Relaxed structures: P4/mmm K2PtCl4(100) on R-3m Bi2Se3(0001)

2 cells of K2PtCl4(100) on 4 of Bi2Se3(0001), with [010] along [10-10]; the film is strained by +3.0% and +2.4% in the plane and −1.1% along its normal. The learned potential PET-MAD placed the film on the substrate, for up to three pairs of terminations. DFT then relaxed up to 6 Å on each side of the interface, with the rest of the substrate held and the rest of the film rigid, and the same atoms of each slab alone.

The interface (24 Bi, 24 Cl, 12 K, 6 Pt and 36 Se atoms), relaxed in r2SCAN+rVV10:
102
Lattice="0 7.1838 0 -8.2951 0 0 0 0 61.44" pbc="T T F"
Se -8.287 0.007 6.53
Se -4.139 0.007 6.53
Se -6.213 3.599 6.53
Se -2.066 3.599 6.53
Bi -6.215 1.204 8.069
Bi -2.067 1.204 8.069
Bi -8.289 4.795 8.069
Bi -4.141 4.795 8.069
Se -8.29 2.398 10.005
Se -4.143 2.398 10.005
Se -6.216 5.99 10.005
Se -2.069 5.99 10.005
Bi -4.148 0 11.924
Bi 0 0 11.924
Bi -6.221 3.592 11.924
Bi -2.074 3.592 11.924
Se -6.221 1.197 13.483
Se -2.074 1.197 13.483
Se -4.148 4.789 13.483
Se 0 4.789 13.483
Se -4.148 2.395 16.23
Se 0 2.395 16.23
Se -6.221 5.986 16.23
Se -2.074 5.986 16.23
Bi -4.148 0 17.788
Bi 0 0 17.788
Bi -6.221 3.592 17.788
Bi -2.074 3.592 17.788
Se -6.221 1.197 19.724
Se -2.074 1.197 19.724
Se -4.148 4.789 19.724
Se 0 4.789 19.724
Bi -4.148 2.395 21.659
Bi 0 2.395 21.659
Bi -6.221 5.986 21.659
Bi -2.074 5.986 21.659
Se -4.148 0 23.218
Se 0 0 23.218
Se -6.221 3.592 23.218
Se -2.074 3.592 23.218
Se -6.221 1.197 25.965
Se -2.074 1.197 25.965
Se -4.148 4.789 25.965
Se 0 4.789 25.965
Bi -4.148 2.395 27.523
Bi 0 2.395 27.523
Bi -6.221 5.986 27.523
Bi -2.074 5.986 27.523
Se -6.223 3.591 29.457
Se -2.075 3.591 29.463
Se -8.29 7.182 29.457
Se -4.155 7.182 29.457
Bi -6.224 1.154 31.38
Bi -2.077 1.211 31.37
Bi -8.286 4.788 31.416
Bi -4.163 4.787 31.417
Se -8.293 2.381 32.928
Se -4.154 2.381 32.93
Se -6.224 5.984 32.982
Se -2.076 5.987 32.956
K -2.071 3.394 35.44
Cl -8.199 1.683 36.603
Cl -4.238 1.685 36.603
Cl -8.169 5.046 36.57
Cl -4.264 5.049 36.572
Pt -8.225 3.377 38.187
Pt -4.204 3.379 38.187
K -6.215 6.973 38.228
K -2.066 6.967 38.214
Cl -8.286 1.74 39.823
Cl -4.135 1.741 39.822
Cl -8.277 5.037 39.803
Cl -4.142 5.038 39.803
K -6.209 3.394 41.636
K -2.061 3.394 41.636
Cl -8.282 1.737 43.466
Cl -4.135 1.737 43.466
Cl -8.282 5.052 43.465
Cl -4.135 5.052 43.465
Pt -8.283 3.395 45.085
Pt -4.135 3.395 45.085
K -6.209 6.986 45.085
K -2.061 6.986 45.085
Cl -8.283 1.738 46.704
Cl -4.135 1.738 46.704
Cl -8.282 5.051 46.704
Cl -4.135 5.051 46.704
K -6.209 3.394 48.534
K -2.061 3.394 48.534
Cl -4.122 1.737 50.333
Cl -0.002 1.738 50.334
Cl -4.12 5.054 50.334
Cl 0 5.058 50.329
K -6.213 6.99 51.884
Pt -4.115 3.396 51.957
Pt -0.004 3.4 51.956
K -2.062 6.99 51.974
Cl -4.123 1.713 53.565
Cl -0.019 1.722 53.566
Cl -4.112 5.077 53.565
Cl -0.011 5.08 53.565
K -6.211 3.398 54.912

The strained slab of P4/mmm K2PtCl4(100) alone (24 Cl, 12 K and 6 Pt atoms), relaxed in r2SCAN+rVV10:
42
Lattice="0 7.1838 0 -8.2951 0 0 0 0 33.6" pbc="T T F"
K -2.065 3.397 7.014
Cl -8.242 1.718 8.307
Cl -4.182 1.718 8.307
Cl -8.242 5.074 8.308
Cl -4.182 5.075 8.308
Pt -8.257 3.396 9.91
Pt -4.161 3.396 9.909
K -6.209 6.988 9.912
K -2.061 6.989 9.969
Cl -8.272 1.745 11.533
Cl -4.139 1.746 11.533
Cl -8.272 5.046 11.534
Cl -4.138 5.046 11.534
K -6.203 3.395 13.346
K -2.056 3.395 13.346
Cl -8.277 1.738 15.176
Cl -4.13 1.738 15.176
Cl -8.277 5.052 15.175
Cl -4.13 5.052 15.175
Pt -8.277 3.395 16.794
Pt -4.13 3.395 16.794
K -6.203 6.986 16.794
K -2.056 6.986 16.794
Cl -8.277 1.738 18.414
Cl -4.13 1.738 18.414
Cl -8.277 5.051 18.414
Cl -4.13 5.051 18.414
K -6.203 3.395 20.244
K -2.056 3.395 20.244
Cl -8.292 1.738 22.044
Cl -4.117 1.737 22.043
Cl -8.29 5.058 22.039
Cl -4.114 5.054 22.044
K -6.207 6.99 23.594
Pt -8.294 3.401 23.666
Pt -4.11 3.397 23.667
K -2.057 6.99 23.684
Cl -4.118 1.714 25.274
Cl -0.013 1.723 25.276
Cl -4.107 5.078 25.275
Cl -0.006 5.081 25.275
K -6.206 3.399 26.621
